Trigonal Al5N4 from first principles

Al5N4 was derived from Sc5N4 (R-3m; itself a constructed crystal) by replacing Sc by Al.

How was it computed?
We optimised the atoms and lattice with plane-wave r2SCAN+D3(BJ) in our DFT code, keeping the symmetry. For comparison we relaxed it with the hybrid HSE06+D3(BJ) (our DFT code) and rVV10 (our DFT code).

Computing times, on virtual CPUs of a shared AMD EPYC server
Method | k-points | One run
r2SCAN+D3(BJ) (our DFT code) | 13×13×13 | 73 s on 1 CPU
rVV10 (our DFT code) | 13×13×13 | 47 s on 1 CPU
r2SCAN+D3(BJ)-ATM (our DFT code) | 13×13×13 | 42 s on 1 CPU
HSE06+D3(BJ) (our DFT code) | 12×12×12 | 23 s on 12 CPUs
One run is the wall time to compute the 9-atom cell from scratch, at fixed geometry with those k-points, plus any analysis of its bands, orbitals and charges, which differs between methods.

HSE06+D3(BJ) (our DFT code): In tests on layered crystals, this functional made a layer's own lattice about 1% too small, and put the layers about 3% too close. HSE06+D3(BJ) tends to make a metal's bands too wide and its moments too large, so a GGA is often nearer to measurement. The density of states is a broadened average over interpolated bands, and can be 20% or more from the value at the Fermi level itself.

Where are the atoms?
data_Al5N4
_symmetry_space_group_name_H-M 'R-3m'
_symmetry_Int_Tables_number 166
_cell_length_a 2.856
_cell_length_b 2.856
_cell_length_c 34.46
_cell_angle_alpha 90
_cell_angle_beta 90
_cell_angle_gamma 120
loop_
_atom_site_label
_atom_site_fract_x
_atom_site_fract_y
_atom_site_fract_z
N1 0 0 0.101
N2 0 0 0.2997
Al1 0 0 0
Al2 0 0 0.1976
Al3 0 0 0.4008

What does the calculation predict?
Formation energy (eV/atom): r2SCAN+D3(BJ) gives −1.226, HSE06+D3(BJ) gives −1.214, rVV10 gives −1.021
Volume per atom (Å³): r2SCAN+D3(BJ) gives 9.02, HSE06+D3(BJ) gives 8.82, rVV10 gives 9.44
Density of states at E_F (states/eV per atom): r2SCAN+D3(BJ) gives 0.04, HSE06+D3(BJ) gives 0.04, rVV10 gives 0.04
Highest phonon at Γ (cm⁻¹): r2SCAN+D3(BJ) gives 846, rVV10 gives 782

It has no band gap in r2SCAN+D3(BJ), and the states at the Fermi level are mainly Al p and Al s. It has none in HSE06+D3(BJ) either. RPA@r2SCAN in the program VASP has no result, as it didn't converge within the allowed steps.

What is known of its stability?
At 0 K, r2SCAN+D3(BJ) finds no imaginary vibration at the zone centre.